Relaxed point defects in Li4FeNbW2O12 (P1)

Each is one defect in a periodic cell, named by the atoms that it adds and removes. Nearby atoms may have rearranged, and its site needn't be the most stable one. Unless it was free, the lattice is the bulk crystal's, which may come from another functional.

One O vacancy (Fe4Li16Nb4O47W8), relaxed in r2SCAN+U:
79
Lattice="10.1689 -0.0043 0 5.0709 4.7769 7.4365 -5.0721 -15.6082 -7.4415" pbc="T T T"
O 1.088 -13.908 -6.623
O -4.11 -14.158 -6.507
W 5.172 -12.578 -5.958
W -0.117 -12.751 -5.9
O 3.588 -13.596 -5.692
O -1.651 -13.562 -5.567
O 0.673 -12.712 -4.246
O 5.75 -12.684 -4.207
Li 0.109 -10.43 -4.054
Li 5.143 -10.315 -4.108
O 7.073 -9.92 -4.084
Li 2.569 -13.354 -4.014
O 1.953 -9.907 -4.042
O -1.573 -11.841 -2.923
O 3.498 -11.828 -2.865
O -0.928 -9.145 -2.89
O 3.495 -6.453 -2.856
O -1.594 -6.422 -2.892
O 4.147 -9.147 -2.848
W 7.614 -10.404 -2.371
W 2.556 -4.977 -2.372
W 2.527 -10.383 -2.323
W 7.6 -4.991 -2.32
Nb 0.024 -7.677 -2.223
Nb 5.124 -7.68 -2.19
O 0.948 -11.219 -1.911
O 6.04 -11.219 -1.915
O 1.659 -8.508 -1.889
O 6.757 -8.535 -1.882
O 0.953 -5.774 -1.944
O 6.048 -5.825 -1.787
O 3.22 -4.816 -0.682
O 8.289 -10.285 -0.636
O 3.165 -10.247 -0.576
O 8.293 -4.867 -0.644
O 4.431 -7.687 -0.456
O 9.513 -7.609 -0.506
O 4.419 -2.185 -0.49
O 9.502 -2.19 -0.495
Li 7.794 -8.469 -0.164
Li 0.002 -10.828 -0.059
Li 5.112 -10.813 -0.055
Li 2.463 -8.271 -0.109
Li 0 -5.367 -0.072
Li 5.043 -5.156 -0.134
Li 2.514 -2.822 -0.077
Li 7.618 -2.711 -0.056
O 1.527 -6.786 0.82
O 6.117 -3.848 0.849
O 1.525 -1.352 0.828
O 6.566 -1.241 0.818
O 0.9 -3.911 0.869
Fe 2.596 -5.175 1.33
Fe 2.515 0.137 1.409
Fe 7.701 0.19 1.413
O 4.728 -6.155 1.542
Fe 7.714 -5.002 1.464
W 5.145 -2.405 1.499
W 10.247 -2.435 1.561
O 9.276 -6.181 1.726
O 3.592 -3.371 1.747
O 4.233 -0.7 1.744
O 9.355 -0.696 1.709
O 8.62 -3.224 1.83
Li 10.209 0.469 2.922
O 5.758 -2.445 3.23
O 10.883 -2.524 3.272
O 12.093 0.236 3.329
O 7.048 0.262 3.288
Li 2.591 -3.178 3.434
Li 7.65 -3.137 3.51
Li 5.123 -0.259 3.451
Li 2.491 2.207 3.596
O 9.198 1.074 4.517
O 4.095 1.05 4.556
Nb 10.156 2.527 5.232
Nb 5.083 2.499 5.251
O 6.725 1.665 5.506
O 11.798 1.66 5.516
